Relaxed point defects in Ga4SeS3 (R3m)

Each is one defect in a periodic cell, named by the atoms that it adds and removes. Nearby atoms may have rearranged, and its site needn't be the most stable one. Unless it was free, the lattice is the bulk crystal's, which may come from another functional.

One interstitial Ga atom (Ga33S24Se8, charge +1), relaxed in r2SCAN+rVV10:
65
Lattice="-7.2457 -4.1833 7.8497 0 8.3667 7.8497 -7.2457 4.1833 -7.8497" pbc="T T T"
Ga -7.232 4.188 -6.578
S -5.426 3.114 -5.552
S -7.264 6.287 -5.557
S -9.048 3.145 -5.522
Se -3.624 2.047 -2.467
Se -7.281 8.386 -2.461
Se -10.869 2.09 -2.404
S -5.483 5.199 -2.352
S -7.266 2.079 -2.283
S -9.076 5.212 -2.288
Ga -5.457 3.127 -1.27
Ga -7.268 6.261 -1.27
Ga -9.035 3.15 -1.202
Ga -3.624 6.275 0.934
Ga -10.867 -0.04 1.235
Ga -5.451 3.096 1.163
Ga -1.793 3.094 1.162
Ga -12.717 3.158 1.235
Ga -9.019 3.159 1.233
Ga -7.291 6.279 1.164
Ga -5.462 9.453 1.164
Ga -7.257 0.003 1.272
Ga -3.623 -0.01 1.309
Ga -10.869 6.25 1.273
Ga -9.063 9.421 1.315
S -5.409 5.241 2.102
S -1.837 5.242 2.098
S -3.623 8.335 2.09
S -9.064 -1.07 2.299
S -5.442 -1.042 2.329
S -7.227 2.104 2.291
S -12.702 5.232 2.3
S -9.034 5.233 2.298
S -10.868 8.349 2.315
Se -10.867 2.092 2.417
Se -3.623 2.134 2.453
Se -7.206 8.341 2.454
Ga -3.618 6.264 3.992
Se -7.211 4.202 5.385
S -9.009 1.018 5.501
S -10.868 4.242 5.504
S -7.224 -2.101 5.567
S -5.415 1.031 5.56
S -12.676 7.347 5.564
S -9.06 7.348 5.562
S -3.624 4.15 5.743
S -5.456 7.328 5.711
S -1.789 7.326 5.713
Ga -10.87 2.094 6.392
Ga -9.036 -1.057 6.579
Ga -5.456 -1.03 6.648
Ga -7.222 2.078 6.581
Ga -12.678 5.261 6.581
Ga -9.057 5.261 6.58
Ga -10.868 8.342 6.649
Ga -3.623 1.995 6.694
Ga -5.464 5.217 6.744
Ga -1.784 5.215 6.746
Ga -7.318 8.405 6.69
Ga -3.623 8.393 6.736
Ga -7.196 2.097 9.015
Ga -9.03 5.269 9.013
Ga -5.427 5.236 9.163
Se -7.284 4.16 10.304
Ga -7.173 4.224 14.539

One interstitial Ga atom (Ga33S24Se8, charge +3), relaxed in r2SCAN+rVV10:
65
Lattice="-7.2457 -4.1833 7.8497 0 8.3667 7.8497 -7.2457 4.1833 -7.8497" pbc="T T T"
Ga -7.255 4.179 -6.579
S -5.426 3.127 -5.55
S -9.032 3.15 -5.464
S -7.248 6.28 -5.547
Se -10.868 2.083 -2.427
Se -3.624 2.052 -2.397
Se -7.271 8.38 -2.377
S -7.24 2.094 -2.275
S -9.057 5.227 -2.254
S -5.485 5.196 -2.344
Ga -9.043 3.133 -1.206
Ga -5.458 3.157 -1.213
Ga -7.237 6.237 -1.213
Ga -3.619 6.24 0.913
Ga -10.869 -0.018 1.238
Ga -12.699 3.131 1.227
Ga -9.036 3.128 1.226
Ga -5.44 3.089 1.24
Ga -1.804 3.094 1.241
Ga -7.272 6.28 1.236
Ga -7.229 -0.009 1.271
Ga -10.867 6.301 1.267
Ga -5.46 9.435 1.254
Ga -3.616 -0.022 1.393
Ga -9.084 9.432 1.392
S -5.341 5.279 2.215
S -1.906 5.278 2.221
S -3.622 8.219 2.212
S -9.063 -1.054 2.298
S -7.241 2.092 2.302
S -12.677 5.221 2.276
S -9.057 5.219 2.273
S -5.45 -1.032 2.382
S -10.87 8.339 2.384
Se -10.868 2.09 2.451
Se -3.622 2.122 2.527
Se -7.225 8.344 2.512
Ga -3.645 6.324 4
S -9.007 1.01 5.508
S -10.87 4.238 5.525
Se -7.217 4.201 5.483
S -7.249 -2.089 5.577
S -5.435 1.046 5.602
S -12.678 7.311 5.596
S -9.057 7.309 5.6
S -3.619 4.304 5.7
S -5.358 7.279 5.705
S -1.883 7.277 5.698
Ga -10.869 2.082 6.369
Ga -5.447 -1.05 6.644
Ga -9.034 -1.029 6.637
Ga -3.62 2.041 6.636
Ga -7.257 2.054 6.641
Ga -12.649 5.237 6.646
Ga -9.092 5.235 6.649
Ga -10.869 8.352 6.651
Ga -7.312 8.418 6.657
Ga -5.466 5.222 6.825
Ga -1.768 5.224 6.821
Ga -3.613 8.42 6.819
Ga -7.222 2.09 9.09
Ga -9.028 5.251 9.106
Ga -5.409 5.247 9.244
Se -7.266 4.155 10.364
Ga -7.178 4.232 14.507

One interstitial Ga atom (Ga33S24Se8, charge -1), loosely relaxed in r2SCAN+rVV10:
65
Lattice="-7.2457 -4.1833 7.8497 0 8.3667 7.8497 -7.2457 4.1833 -7.8497" pbc="T T T"
Ga -7.301 4.207 -6.908
S -5.443 3.195 -5.795
S -7.224 6.281 -5.774
Ga -7.105 4.145 -3.816
Se -10.81 2.137 -2.46
Se -3.624 2.091 -2.485
Se -7.197 8.286 -2.438
S -7.245 2.017 -2.107
S -9.007 5.233 -2.107
S -5.357 5.188 -2.149
Ga -9.022 3.114 -1.094
Ga -7.089 6.222 -1.114
Ga -5.341 2.121 -0.657
Ga -3.971 0.284 0.925
Ga -10.794 0.038 1.15
Ga -5.389 9.415 1.137
Ga -9.064 9.556 1.142
Ga -12.642 3.212 1.16
Ga -1.852 3.191 1.161
Ga -7.226 0.05 1.252
Ga -9.002 3.171 1.329
Ga -10.841 6.336 1.254
Ga -7.188 6.319 1.308
Ga -3.613 6.327 1.261
Ga -5.431 3.377 1.375
S -1.83 -0.901 2.09
S -5.405 -1 2.244
S -10.822 8.454 2.236
S -9.087 -0.996 2.317
S -1.776 5.247 2.26
S -12.657 5.259 2.282
S -9.035 5.285 2.313
S -3.605 8.442 2.268
Se -10.894 2.107 2.439
S -7.247 2.108 2.376
Se -7.251 8.498 2.403
Se -3.559 2.13 2.502
S -5.396 5.426 2.497
S -1.672 7.229 5.306
Se -7.229 4.189 5.438
S -7.21 -2.025 5.509
S -12.583 7.312 5.495
S -9.047 7.289 5.505
S -5.431 7.298 5.524
S -9.038 1.067 5.591
S -5.399 1.093 5.57
S -10.814 4.164 5.572
S -3.579 4.191 5.56
Ga -3.465 8.248 6.441
Ga -9.075 -1.043 6.576
Ga -5.411 -1.002 6.582
Ga -7.232 2.075 6.636
Ga -12.618 5.223 6.557
Ga -9.067 5.264 6.63
Ga -5.372 5.258 6.602
Ga -1.756 5.264 6.558
Ga -10.798 8.368 6.562
Ga -10.854 2.083 6.67
Ga -3.625 2.142 6.674
Ga -7.228 8.238 6.686
Ga -5.376 5.308 9.027
Ga -7.22 2.094 9.062
Ga -9.071 5.33 9.064
Se -7.217 4.237 10.226
Ga -7.208 4.179 14.238

One interstitial Ga atom (Ga33S24Se8, charge -3), loosely relaxed in r2SCAN+rVV10:
65
Lattice="-7.2457 -4.1833 7.8497 0 8.3667 7.8497 -7.2457 4.1833 -7.8497" pbc="T T T"
Ga -7.311 4.234 -6.57
S -7.298 6.373 -5.577
S -9.142 3.199 -5.493
S -5.475 3.244 -5.537
Se -10.788 2.005 -2.488
Se -3.608 2.007 -2.463
S -7.223 2.084 -2.32
S -5.555 5.281 -2.263
Se -7.28 8.373 -2.343
S -9.029 5.243 -2.238
Ga -9.03 3.119 -1.274
Ga -5.361 3.134 -1.348
Ga -7.286 6.249 -1.145
Ga -11.815 0.617 0.689
Ga -7.292 -0.032 0.973
Ga -3.608 0.016 1.139
Ga -5.397 3.229 1.074
Ga -9.108 3.191 1.152
Ga -1.825 3.312 1.237
Ga -3.532 6.348 1.162
Ga -5.401 9.587 1.223
Ga -7.223 6.297 1.266
Ga -9.082 9.515 1.268
Ga -12.698 3.373 1.361
Ga -10.832 6.263 1.39
S -7.22 2.108 2.018
S -5.446 -0.989 2.133
S -9.031 -0.893 2.14
S -5.366 5.27 2.223
S -3.604 8.455 2.19
S -8.966 5.204 2.347
S -10.855 8.416 2.308
Se -10.854 2.144 2.426
Se -3.653 2.137 2.378
S -1.79 5.374 2.365
Se -7.22 8.438 2.426
S -12.576 5.344 2.638
Ga -7.361 0.202 4.076
S -9.68 0.841 5.134
S -8.915 7.136 5.36
S -5.396 7.137 5.529
S -12.739 7.339 5.528
Se -7.275 3.788 5.565
S -10.895 4.243 5.633
S -1.813 7.314 5.572
S -5.195 0.928 5.723
S -3.605 4.109 5.712
S -7.248 -2.023 5.779
Ga -7.199 8.282 6.42
Ga -10.914 2.088 6.554
Ga -8.994 5.165 6.632
Ga -12.687 5.325 6.648
Ga -10.7 8.152 6.574
Ga -3.647 8.339 6.559
Ga -5.502 5.066 6.651
Ga -1.851 5.299 6.687
Ga -5.304 -1.324 6.844
Ga -8.608 -0.338 6.794
Ga -3.535 2.026 6.803
Ga -7.047 1.632 6.953
Ga -5.448 5.219 9.082
Ga -9.028 5.394 9.069
Ga -7.045 2.226 9.295
Se -7.263 4.364 10.444
Ga -7.225 4.194 14.564

One interstitial Se atom (Ga32S24Se9, charge +2), relaxed in r2SCAN+rVV10:
65
Lattice="-7.2457 -4.1833 7.8497 0 8.3667 7.8497 -7.2457 4.1833 -7.8497" pbc="T T T"
Ga -7.055 4.193 -5.945
S -9.027 3.14 -5.669
S -7.206 6.393 -5.464
S -5.459 2.869 -4.975
Se -10.863 2.288 -2.608
Se -3.591 2.105 -2.375
Se -7.235 8.336 -2.421
S -9.054 5.228 -2.252
S -5.435 5.212 -2.257
S -7.259 2.113 -2.239
Ga -9.041 3.154 -1.188
Ga -5.452 3.155 -1.176
Ga -7.239 6.235 -1.193
Se -12.599 0.264 -0.023
Ga -3.648 0.035 1.227
Ga -7.239 0.052 1.22
Ga -9.031 3.148 1.246
Ga -12.685 3.194 1.174
Ga -7.242 6.214 1.231
Ga -3.631 6.243 1.234
Ga -10.872 6.294 1.194
Ga -9.055 9.374 1.191
Ga -5.459 3.16 1.257
Ga -1.795 3.161 1.253
Ga -5.42 9.442 1.271
Ga -11.055 -0.006 1.985
S -9.082 -1.051 2.223
S -12.687 5.264 2.232
S -5.444 -1.021 2.277
S -7.256 2.099 2.311
S -9.08 5.234 2.275
S -5.436 5.224 2.314
S -1.796 5.24 2.287
S -3.633 8.341 2.275
S -10.872 8.395 2.258
Se -7.257 8.334 2.43
Se -3.614 2.106 2.466
Se -10.89 2.269 2.592
S -12.685 7.028 4.962
Se -7.257 4.228 5.395
S -7.234 -1.94 5.451
S -5.441 1.135 5.524
S -3.614 4.225 5.547
S -9.064 1.046 5.583
S -10.887 4.163 5.599
S -9.057 7.314 5.61
S -5.434 7.361 5.579
S -1.795 7.324 5.651
Ga -11.034 8.364 5.79
Ga -5.439 -0.933 6.591
Ga -7.256 2.115 6.606
Ga -3.629 2.14 6.609
Ga -9.1 5.2 6.629
Ga -1.811 5.189 6.631
Ga -12.665 5.267 6.62
Ga -5.411 5.268 6.609
Ga -9.031 -1.008 6.674
Ga -10.876 2.072 6.655
Ga -7.234 8.413 6.652
Ga -3.641 8.381 6.668
Ga -7.257 2.085 9.036
Ga -9.133 5.214 9.035
Ga -5.408 5.286 9.037
Se -7.264 4.226 10.226
Ga -7.058 4.204 13.692

One interstitial Se atom (Ga32S24Se9, charge +4), loosely relaxed in r2SCAN+rVV10:
65
Lattice="-7.2457 -4.1833 7.8497 0 8.3667 7.8497 -7.2457 4.1833 -7.8497" pbc="T T T"
Ga -6.994 4.188 -6.074
S -8.968 3.146 -5.763
S -7.3 6.288 -5.258
S -5.45 2.921 -5
Se -10.586 2.18 -2.89
Se -7.22 8.34 -2.381
Se -3.594 2.124 -2.35
S -9.025 5.216 -2.251
S -5.425 5.225 -2.21
S -7.272 2.135 -2.132
Ga -9.104 3.181 -1.137
Ga -5.446 3.178 -1.123
Ga -7.228 6.234 -1.147
Se -12.36 0.902 0.155
Ga -10.812 6.257 1.134
Ga -3.559 0.073 1.174
Ga -9.034 9.355 1.153
Ga -7.311 0.088 1.255
Ga -1.749 3.137 1.277
Ga -9.075 3.157 1.325
Ga -5.447 3.191 1.296
Ga -7.22 6.224 1.282
Ga -3.644 6.233 1.309
Ga -5.442 9.44 1.36
Ga -12.584 2.956 1.855
Ga -10.998 0.051 2.053
S -12.659 5.178 2.138
S -10.85 8.338 2.241
S -9.053 -1.051 2.346
S -5.431 -1.003 2.309
S -7.25 2.122 2.33
S -1.788 5.198 2.335
S -9.08 5.253 2.308
S -5.438 5.226 2.396
S -3.659 8.333 2.36
Se -3.587 2.094 2.465
Se -7.288 8.345 2.483
Se -10.656 2.221 3.001
Ga -5.432 -0.891 4.756
S -12.662 7.058 5.142
S -5.452 1.258 5.398
S -7.199 -2.09 5.522
Se -7.322 4.242 5.461
S -1.983 7.228 5.454
S -9.081 1.014 5.63
S -3.66 4.21 5.555
S -5.51 7.352 5.601
S -10.926 4.19 5.726
S -9.158 7.372 5.76
Ga -11.13 8.485 5.977
Ga -7.297 2.093 6.59
Ga -3.588 2.112 6.565
Ga -1.834 5.193 6.593
Ga -5.447 5.268 6.613
Ga -3.68 8.364 6.605
Ga -9.004 -1.032 6.692
Ga -10.888 2.073 6.733
Ga -9.139 5.241 6.717
Ga -12.718 5.275 6.741
Ga -7.269 8.411 6.697
Ga -7.296 1.943 9.007
Ga -5.339 5.238 9.06
Ga -9.214 5.255 9.118
Se -7.264 4.156 10.21
Ga -7.326 4.097 12.742

One interstitial Se atom (Ga32S24Se9, charge -2), loosely relaxed in r2SCAN+rVV10:
65
Lattice="-7.2457 -4.1833 7.8497 0 8.3667 7.8497 -7.2457 4.1833 -7.8497" pbc="T T T"
Ga -7.277 4.158 -6.699
S -5.464 3.067 -5.707
S -7.314 6.281 -5.722
S -9.085 3.12 -5.619
Se -5.755 5.049 -2.891
Se -10.925 2.041 -2.482
Se -3.651 2.115 -2.423
Se -7.249 8.311 -2.396
S -7.307 2.022 -2.332
S -9.175 5.209 -2.338
Ga -5.546 3.273 -1.355
Ga -9.076 3.129 -1.317
Ga -7.21 6.085 -1.343
S -4.424 5.934 -0.246
Ga -10.867 -0.099 1.136
Ga -9.102 3.109 1.116
Ga -12.75 3.184 1.131
Ga -5.567 3.205 1.108
Ga -1.847 3.222 1.099
Ga -7.258 6.097 1.116
Ga -5.369 9.337 1.107
Ga -7.32 -0.056 1.159
Ga -3.651 -0.046 1.154
Ga -10.959 6.232 1.16
Ga -9.109 9.409 1.161
Ga -3.802 6.196 1.83
S -9.092 -1.099 2.245
S -5.468 -1.058 2.214
S -7.322 2.041 2.177
S -12.754 5.221 2.229
S -9.153 5.178 2.185
S -10.891 8.336 2.215
Se -10.937 2.04 2.303
Se -3.679 2.113 2.267
Se -7.251 8.285 2.257
S -1.785 5.184 2.374
S -3.635 8.435 2.401
S -5.704 5.057 2.577
S -8.94 1.042 5.344
S -10.792 4.303 5.342
S -5.365 1.004 5.391
Se -7.208 4.192 5.449
S -9.049 7.398 5.4
S -7.273 -2.111 5.537
S -3.605 4.177 5.536
S -12.707 7.277 5.531
S -5.437 7.338 5.534
S -1.828 7.308 5.515
Ga -5.482 -1.017 6.546
Ga -9.058 -0.907 6.522
Ga -7.172 1.96 6.491
Ga -12.551 5.133 6.53
Ga -9.105 5.359 6.504
Ga -10.873 8.286 6.549
Ga -3.672 2.057 6.573
Ga -1.819 5.239 6.589
Ga -5.375 5.264 6.581
Ga -7.295 8.357 6.573
Ga -3.622 8.362 6.579
Ga -9.776 2.725 6.961
Ga -7.389 2.048 8.901
Ga -9.143 5.153 8.925
Ga -5.404 5.243 8.996
Se -7.264 4.157 10.119
Ga -7.257 4.162 14.42

One interstitial Se atom (Ga32S24Se9, charge -4), relaxed in r2SCAN+rVV10:
65
Lattice="-7.2457 -4.1833 7.8497 0 8.3667 7.8497 -7.2457 4.1833 -7.8497" pbc="T T T"
Ga -7.241 4.129 -6.614
S -7.169 6.268 -5.667
S -5.38 3.145 -5.559
S -8.993 3.141 -5.483
S -8.645 5.063 -2.593
Se -3.581 1.987 -2.362
Se -10.801 2.108 -2.364
S -5.31 5.167 -2.295
Se -7.184 8.292 -2.291
S -7.169 2.01 -2.143
Ga -5.377 3.143 -1.182
Ga -8.974 3.278 -1.208
Ga -7.203 6.107 -1.105
S -9.375 6.9 0.241
Ga -12.643 3.248 1.126
Ga -3.544 -0.117 1.245
Ga -10.827 -0.035 1.204
Ga -7.17 -0.033 1.226
Ga -1.74 3.142 1.207
Ga -8.981 3.314 1.237
Ga -5.386 3.173 1.25
Ga -3.579 6.222 1.281
Ga -9.13 9.295 1.318
Ga -5.382 9.408 1.281
Ga -7.272 6.124 1.378
S -7.2 2.057 2.174
S -9.019 -1.04 2.296
S -5.404 -1 2.349
Se -10.838 2.091 2.312
S -1.77 5.181 2.321
S -3.576 8.344 2.313
Se -3.549 2.032 2.396
S -12.64 5.168 2.366
S -5.273 5.168 2.406
Se -7.154 8.354 2.495
S -10.894 8.539 2.604
Se -8.843 5.025 2.816
S -5.842 0.842 5.143
S -3.61 4.115 5.462
S -7.241 -2.205 5.632
S -9.097 1.015 5.606
Se -7.171 4.118 5.623
S -5.376 7.214 5.615
S -1.776 7.217 5.565
S -12.648 7.271 5.625
S -9.01 7.281 5.615
S -10.83 4.137 5.665
Ga -3.558 1.618 6.37
Ga -5.432 -0.907 6.542
Ga -8.999 -1.062 6.628
Ga -10.832 8.336 6.632
Ga -7.147 1.915 6.654
Ga -10.854 2.016 6.698
Ga -1.902 5.04 6.741
Ga -12.623 5.202 6.706
Ga -9.039 5.211 6.69
Ga -3.557 8.201 6.654
Ga -7.148 8.268 6.664
Ga -5.239 5.051 6.762
Ga -4.419 2.649 8.603
Ga -7.156 1.948 9.082
Ga -9.058 5.242 9.106
Ga -5.293 5.268 9.176
Se -7.227 4.141 10.229
Ga -7.273 4.086 14.504

One interstitial Se atom (Ga32S24Se9, charge +1, atomic moments summing to 0.7 μB), loosely relaxed in r2SCAN+rVV10:
65
Lattice="-7.2457 -4.1833 7.8497 0 8.3667 7.8497 -7.2457 4.1833 -7.8497" pbc="T T T"
Ga -7.066 4.173 -5.994
S -9.058 3.122 -5.574
S -7.221 6.401 -5.422
S -5.47 2.865 -4.928
Se -10.857 2.295 -2.638
Se -7.234 8.354 -2.401
Se -3.588 2.103 -2.344
S -5.441 5.222 -2.253
S -7.264 2.11 -2.221
S -9.054 5.233 -2.249
Ga -9.066 3.151 -1.195
Ga -5.457 3.162 -1.175
Ga -7.245 6.247 -1.189
Se -12.63 0.185 -0.035
Ga -7.267 0.033 1.215
Ga -3.618 0.01 1.24
Ga -9.049 3.145 1.243
Ga -12.702 3.15 1.176
Ga -7.236 6.221 1.236
Ga -10.869 6.292 1.194
Ga -3.632 6.259 1.233
Ga -9.058 9.41 1.199
Ga -5.458 3.161 1.255
Ga -1.773 3.155 1.265
Ga -5.427 9.487 1.273
Ga -11.085 -0.033 1.947
S -12.689 5.246 2.205
S -10.872 8.396 2.241
S -9.079 -1.052 2.268
S -5.45 -1.012 2.263
S -7.258 2.093 2.294
S -9.074 5.235 2.272
S -5.429 5.226 2.319
S -1.809 5.245 2.291
S -3.634 8.357 2.263
Se -7.259 8.341 2.421
Se -3.617 2.103 2.46
Se -10.889 2.256 2.595
S -12.651 7.033 4.897
S -7.242 -1.922 5.415
Se -7.258 4.223 5.401
S -5.437 1.121 5.539
S -9.026 7.315 5.531
S -9.063 1.048 5.597
S -10.88 4.174 5.611
S -3.609 4.223 5.551
S -1.798 7.326 5.593
S -5.42 7.359 5.591
Ga -11.028 8.358 5.861
Ga -5.439 -0.979 6.578
Ga -7.25 2.11 6.611
Ga -3.628 2.137 6.611
Ga -9.096 5.246 6.62
Ga -1.814 5.229 6.631
Ga -12.655 5.331 6.605
Ga -5.409 5.263 6.607
Ga -7.248 8.391 6.641
Ga -9.001 -1.018 6.679
Ga -10.876 2.082 6.654
Ga -3.608 8.36 6.674
Ga -7.265 2.08 9.04
Ga -9.13 5.243 9.035
Ga -5.41 5.29 9.036
Se -7.265 4.225 10.217
Ga -7.02 4.195 13.718

One interstitial Se atom (Ga32S24Se9, charge +3, atomic moments summing to 0.6 μB), relaxed in r2SCAN+rVV10:
65
Lattice="-7.2457 -4.1833 7.8497 0 8.3667 7.8497 -7.2457 4.1833 -7.8497" pbc="T T T"
Ga -6.965 4.218 -6.103
S -8.946 3.171 -5.754
S -7.179 6.368 -5.49
S -5.471 2.928 -4.959
Se -10.581 2.167 -2.882
Se -3.606 2.11 -2.352
Se -7.241 8.319 -2.4
S -9.055 5.201 -2.218
S -5.438 5.215 -2.213
S -7.279 2.122 -2.104
Ga -9.128 3.16 -1.094
Ga -5.452 3.175 -1.111
Ga -7.243 6.229 -1.15
Se -12.209 0.533 0.09
Ga -3.556 0.077 1.209
Ga -12.517 3.093 1.224
Ga -10.88 6.26 1.202
Ga -9.035 9.386 1.158
Ga -7.335 0.084 1.296
Ga -5.442 3.188 1.313
Ga -1.753 3.151 1.268
Ga -7.236 6.233 1.275
Ga -3.64 6.242 1.294
Ga -9.115 3.138 1.366
Ga -5.452 9.486 1.35
Ga -10.984 0.058 2.114
S -5.445 -0.995 2.349
S -7.252 2.129 2.347
S -12.66 5.234 2.282
S -1.797 5.219 2.336
S -9.083 5.262 2.306
S -10.844 8.375 2.253
S -3.666 8.352 2.335
S -9.036 -1.051 2.445
S -5.442 5.241 2.386
Se -3.578 2.103 2.49
Se -7.288 8.357 2.472
Se -10.818 2.293 2.89
Ga -5.44 -0.924 4.831
S -12.675 7.009 5.035
S -5.464 1.252 5.403
Se -7.313 4.22 5.512
S -1.985 7.234 5.472
S -9.076 1.042 5.611
S -3.667 4.193 5.589
S -5.511 7.351 5.633
S -7.132 -2.148 5.743
S -10.927 4.199 5.729
S -9.091 7.328 5.656
Ga -11.084 8.387 5.875
Ga -3.617 2.088 6.623
Ga -1.832 5.186 6.597
Ga -5.439 5.265 6.646
Ga -3.681 8.361 6.634
Ga -9.044 -0.995 6.689
Ga -10.897 2.074 6.716
Ga -7.289 2.067 6.651
Ga -12.742 5.296 6.712
Ga -9.143 5.256 6.72
Ga -7.288 8.399 6.722
Ga -7.233 1.946 9.082
Ga -9.226 5.312 9.125
Ga -5.35 5.26 9.09
Se -7.292 4.2 10.225
Ga -7.32 4.104 12.749

One interstitial Se atom (Ga32S24Se9, charge -1, atomic moments summing to 0.6 μB), loosely relaxed in r2SCAN+rVV10:
65
Lattice="-7.2457 -4.1833 7.8497 0 8.3667 7.8497 -7.2457 4.1833 -7.8497" pbc="T T T"
Ga -7.279 4.153 -6.694
S -5.467 3.065 -5.691
S -7.316 6.273 -5.703
S -9.081 3.119 -5.612
Se -5.716 5.071 -2.861
Se -10.926 2.051 -2.499
Se -3.661 2.096 -2.418
S -9.171 5.199 -2.352
Se -7.26 8.316 -2.403
S -7.321 2.021 -2.347
Ga -5.56 3.253 -1.357
Ga -7.227 6.09 -1.35
Ga -9.083 3.125 -1.313
S -4.356 5.913 -0.198
Ga -10.904 -0.064 1.138
Ga -12.745 3.138 1.136
Ga -9.091 3.119 1.118
Ga -5.547 3.214 1.11
Ga -1.843 3.215 1.118
Ga -7.238 6.109 1.112
Ga -5.371 9.34 1.12
Ga -7.28 -0.028 1.154
Ga -3.644 -0.048 1.163
Ga -10.912 6.256 1.154
Ga -9.107 9.414 1.161
Ga -3.731 6.222 1.873
S -9.092 -1.066 2.211
S -5.461 -1.053 2.231
S -7.307 2.06 2.182
S -12.72 5.207 2.207
S -9.125 5.187 2.189
S -10.888 8.343 2.226
Se -10.918 2.056 2.33
Se -3.677 2.114 2.28
Se -7.249 8.286 2.261
S -1.748 5.18 2.392
S -3.625 8.452 2.416
S -5.657 5.085 2.566
S -10.838 4.383 5.236
S -8.875 0.98 5.252
Se -7.22 4.194 5.429
S -7.291 -2.113 5.542
S -5.41 1.025 5.485
S -3.622 4.177 5.529
S -12.717 7.282 5.533
S -9.058 7.347 5.495
S -5.444 7.327 5.526
S -1.834 7.302 5.516
Ga -10.031 2.588 6.436
Ga -9.079 -0.942 6.537
Ga -7.224 2.016 6.543
Ga -12.595 5.154 6.54
Ga -9.109 5.279 6.55
Ga -5.488 -1.044 6.556
Ga -3.648 2.07 6.576
Ga -1.838 5.235 6.591
Ga -5.381 5.265 6.589
Ga -10.896 8.312 6.558
Ga -3.63 8.338 6.588
Ga -7.277 8.366 6.579
Ga -7.306 2.025 8.979
Ga -9.135 5.211 8.991
Ga -5.403 5.249 9.009
Se -7.264 4.162 10.147
Ga -7.271 4.16 14.426

One interstitial S atom (Ga32S25Se8, charge +2), relaxed in r2SCAN+rVV10:
65
Lattice="-7.2457 -4.1833 7.8497 0 8.3667 7.8497 -7.2457 4.1833 -7.8497" pbc="T T T"
Ga -7.039 4.193 -6.02
S -9.01 3.143 -5.71
S -7.208 6.378 -5.511
S -5.463 2.88 -5.025
Se -10.862 2.266 -2.588
Se -3.589 2.109 -2.391
Se -7.236 8.332 -2.427
S -7.26 2.115 -2.25
S -9.056 5.226 -2.26
S -5.436 5.209 -2.261
Ga -9.038 3.157 -1.19
Ga -5.452 3.15 -1.184
Ga -7.241 6.23 -1.198
S -12.578 0.278 -0.016
Ga -3.658 0.037 1.228
Ga -7.229 0.055 1.214
Ga -12.675 3.203 1.175
Ga -9.026 3.153 1.243
Ga -1.81 3.173 1.245
Ga -7.239 6.211 1.228
Ga -3.63 6.241 1.227
Ga -10.874 6.301 1.193
Ga -9.058 9.355 1.194
Ga -5.456 3.156 1.252
Ga -5.419 9.426 1.262
Ga -11.084 0 1.898
S -9.105 -1.035 2.176
S -12.689 5.269 2.234
S -5.445 -1.027 2.283
S -7.254 2.099 2.308
S -9.08 5.237 2.272
S -5.432 5.22 2.308
S -1.797 5.246 2.29
S -3.631 8.337 2.274
S -10.877 8.396 2.262
Se -7.254 8.328 2.433
Se -3.611 2.106 2.469
Se -10.889 2.252 2.572
S -12.691 7.048 5.014
Se -7.258 4.23 5.394
S -7.222 -1.964 5.492
S -5.439 1.132 5.53
S -3.61 4.229 5.545
S -9.06 1.044 5.576
S -10.891 4.159 5.591
S -5.43 7.361 5.572
S -9.088 7.331 5.659
S -1.771 7.335 5.705
Ga -11.071 8.372 5.914
Ga -5.426 -0.932 6.598
Ga -10.874 2.068 6.646
Ga -7.257 2.117 6.606
Ga -3.625 2.142 6.607
Ga -9.105 5.194 6.629
Ga -1.806 5.179 6.638
Ga -12.668 5.254 6.618
Ga -5.41 5.27 6.608
Ga -7.227 8.418 6.648
Ga -9.035 -1.006 6.67
Ga -3.648 8.394 6.668
Ga -7.259 2.094 9.039
Ga -9.13 5.208 9.033
Ga -5.416 5.281 9.039
Se -7.271 4.228 10.237
Ga -7.031 4.202 13.812

One interstitial S atom (Ga32S25Se8, charge +4), loosely relaxed in r2SCAN+rVV10:
65
Lattice="-7.2457 -4.1833 7.8497 0 8.3667 7.8497 -7.2457 4.1833 -7.8497" pbc="T T T"
Ga -7.096 4.408 -6.102
S -8.993 3.218 -5.781
S -5.441 3.073 -5.324
S -7.43 6.363 -5.017
Se -10.678 2.294 -2.858
Se -3.621 2.129 -2.387
Se -7.215 8.366 -2.381
S -7.241 2.127 -2.251
S -9.038 5.187 -2.164
S -5.431 5.235 -2.229
Ga -9.04 3.087 -1.15
Ga -5.457 3.173 -1.158
Ga -7.22 6.24 -1.143
S -12.647 1.474 0.243
Ga -3.659 0.049 1.137
Ga -7.236 0.059 1.124
Ga -8.969 9.428 1.175
Ga -5.409 9.428 1.245
Ga -9.051 3.127 1.305
Ga -5.466 3.185 1.269
Ga -10.808 6.185 1.256
Ga -7.21 6.24 1.284
Ga -3.665 6.268 1.299
Ga -1.797 3.121 1.35
Ga -11.003 0.21 1.808
Ga -12.699 3.013 2.046
S -9.112 -0.977 2.112
S -5.448 -1.001 2.246
S -7.244 2.064 2.283
S -12.677 5.25 2.343
S -9.026 5.209 2.34
S -10.842 8.351 2.318
S -3.641 8.392 2.324
S -5.44 5.225 2.382
S -1.858 5.207 2.368
Se -3.663 2.062 2.47
Se -7.229 8.391 2.468
Se -10.651 2.22 2.985
Ga -10.759 8.291 4.767
S -7.412 -1.96 5.199
S -8.902 7.199 5.4
S -1.979 7.198 5.439
Se -7.234 4.077 5.463
S -3.64 4.096 5.601
S -10.895 4.164 5.625
S -5.436 7.273 5.551
S -9.066 0.983 5.711
S -12.656 7.417 5.676
S -5.437 0.89 5.814
Ga -5.442 -1.38 6.127
Ga -9.081 5.186 6.594
Ga -5.414 5.201 6.611
Ga -1.845 5.172 6.603
Ga -7.216 8.388 6.559
Ga -3.669 8.363 6.577
Ga -9.03 -1.101 6.738
Ga -7.274 2.011 6.726
Ga -3.592 2.047 6.697
Ga -10.884 2.065 6.721
Ga -12.651 5.235 6.663
Ga -9.212 5.271 9.014
Ga -7.313 1.959 9.127
Ga -5.39 5.327 9.059
Se -7.276 4.194 10.229
Ga -7.353 4.146 12.769
